Relaxed structures: Pnma IrGe(101) on Fd-3m Ge(111)

2 cells of IrGe(101) on 4 of Ge(111), with [010] along [1-21]; the film is strained by −2.4% and −4.4% in the plane and +3.3% along its normal. The learned potential PET-MAD placed the film on the substrate, for up to three pairs of terminations. DFT then relaxed up to 6 Å on each side of the interface, with the rest of the substrate held and the rest of the film rigid, and the same atoms of each slab alone.

The interface (80 Ge, 4 H and 24 Ir atoms), relaxed in r2SCAN+rVV10:
108
Lattice="0 6.9296 0 -8.0016 0 0 0 0 50.4" pbc="T T F"
H -5.991 1.156 7.473
H -1.99 1.156 7.473
H -7.991 4.621 7.473
H -3.99 4.621 7.473
Ge -5.992 1.157 9.015
Ge -1.992 1.157 9.015
Ge -7.993 4.622 9.015
Ge -3.992 4.622 9.015
Ge -7.994 2.312 9.794
Ge -3.993 2.312 9.794
Ge -5.993 5.776 9.794
Ge -1.992 5.776 9.794
Ge -7.994 2.311 12.239
Ge -3.993 2.311 12.239
Ge -5.994 5.775 12.239
Ge -1.993 5.775 12.239
Ge -7.995 0.001 13.061
Ge -3.994 0.001 13.061
Ge -5.994 3.465 13.061
Ge -1.994 3.465 13.061
Ge -4.001 0 15.51
Ge 0 0 15.51
Ge -6.001 3.465 15.51
Ge -2 3.465 15.51
Ge -6.001 1.155 16.327
Ge -2 1.155 16.327
Ge -4.001 4.62 16.327
Ge 0 4.62 16.327
Ge -6.001 1.155 18.777
Ge -2 1.155 18.777
Ge -4.001 4.62 18.777
Ge 0 4.62 18.777
Ge -4.001 2.31 19.594
Ge 0 2.31 19.594
Ge -6.001 5.775 19.594
Ge -2 5.775 19.594
Ge -4.001 2.31 22.044
Ge 0 2.31 22.044
Ge -6.001 5.775 22.044
Ge -2 5.775 22.044
Ge -4.001 0 22.86
Ge 0 0 22.86
Ge -6.001 3.465 22.86
Ge -2 3.465 22.86
Ge -7.956 0.014 25.309
Ge -6.077 3.451 25.312
Ge -2.049 3.466 25.319
Ge -3.945 6.922 25.316
Ge -4.095 4.601 26.105
Ge -0.07 4.645 26.134
Ge -5.939 1.126 26.159
Ge -1.929 1.156 26.155
Ge -4.42 4.848 28.531
Ge -1.703 1.222 28.609
Ge -5.695 1.286 28.624
Ge -0.31 4.585 28.601
Ge -3.648 2.526 29.316
Ge -2.386 5.873 29.426
Ge -7.653 2.306 29.782
Ge -7.062 5.815 30.316
Ge -4.819 0.579 31.155
Ge -4.936 4.232 31.159
Ge -1.55 4.036 31.67
Ir -3.34 2.468 31.837
Ir -7.204 3.801 31.829
Ir -3.191 5.814 31.841
Ge -1.606 0.716 31.943
Ir -7.225 0.778 31.861
Ir -5.027 0.672 33.621
Ir -5.041 4.072 33.65
Ir -1.053 5.674 33.598
Ir -1.097 2.506 33.654
Ge -6.687 5.839 33.784
Ge -6.705 2.366 33.938
Ge -3.406 5.827 34.41
Ge -3.393 2.388 34.518
Ge -1.346 0.638 35.363
Ge -1.352 4.121 35.519
Ge -6.019 0.636 36.039
Ge -6.075 4.129 36.036
Ir -3.638 0.578 36.207
Ir -7.726 2.346 36.247
Ir -3.679 4.171 36.242
Ir -7.739 5.888 36.214
Ir -5.567 2.384 37.942
Ir -5.567 5.849 37.942
Ir -1.494 0.65 38.001
Ir -1.494 4.115 38.001
Ge -3.176 2.38 38.154
Ge -3.176 5.845 38.154
Ge -7.867 2.384 38.812
Ge -7.867 5.849 38.812
Ge -5.851 0.652 39.701
Ge -5.851 4.117 39.701
Ge -2.525 0.652 40.393
Ge -2.525 4.117 40.393
Ir -4.257 2.385 40.488
Ir -4.257 5.85 40.488
Ir -0.113 0.65 40.583
Ir -0.113 4.115 40.583
Ir -1.936 2.386 42.089
Ir -1.936 5.851 42.089
Ir -5.847 0.655 42.254
Ir -5.847 4.12 42.254
Ge -7.591 2.384 42.523
Ge -7.591 5.848 42.523
Ge -4.179 2.386 42.986
Ge -4.179 5.851 42.986

The strained slab of Pnma IrGe(101) alone (24 Ge and 24 Ir atoms), relaxed in r2SCAN+rVV10:
48
Lattice="0 6.9296 0 -8.0016 0 0 0 0 25.6" pbc="T T F"
Ge -5.121 0.643 6.852
Ge -4.992 4.111 6.941
Ge -1.567 0.643 7.14
Ge -1.738 4.11 7.502
Ir -3.388 2.236 7.641
Ir -3.389 5.982 7.645
Ir -7.287 0.639 7.823
Ir -7.322 4.114 7.892
Ir -1.15 2.197 9.296
Ir -1.153 6.022 9.3
Ir -4.931 4.111 9.416
Ir -5.079 0.643 9.46
Ge -6.746 2.394 9.521
Ge -6.748 5.825 9.527
Ge -3.401 2.336 10.173
Ge -3.401 5.882 10.182
Ge -1.336 4.11 10.974
Ge -1.308 0.646 11.227
Ge -6.079 0.647 11.786
Ge -5.964 4.109 11.759
Ir -7.718 2.458 11.919
Ir -3.577 4.104 11.948
Ir -7.716 5.764 11.921
Ir -3.651 0.649 11.978
Ir -1.481 0.645 13.714
Ir -5.554 2.379 13.655
Ir -1.481 4.109 13.714
Ir -5.554 5.843 13.655
Ge -3.163 2.375 13.868
Ge -3.163 5.839 13.868
Ge -7.854 2.379 14.525
Ge -7.854 5.844 14.525
Ge -5.838 0.647 15.414
Ge -5.838 4.112 15.414
Ge -2.512 0.647 16.106
Ge -2.512 4.112 16.106
Ir -4.244 2.38 16.201
Ir -4.244 5.845 16.201
Ir -0.1 0.645 16.296
Ir -0.1 4.109 16.296
Ir -1.923 2.381 17.802
Ir -1.923 5.845 17.802
Ir -5.834 0.65 17.968
Ir -5.834 4.115 17.968
Ge -7.578 2.378 18.236
Ge -7.578 5.843 18.236
Ge -4.166 2.381 18.699
Ge -4.166 5.846 18.699
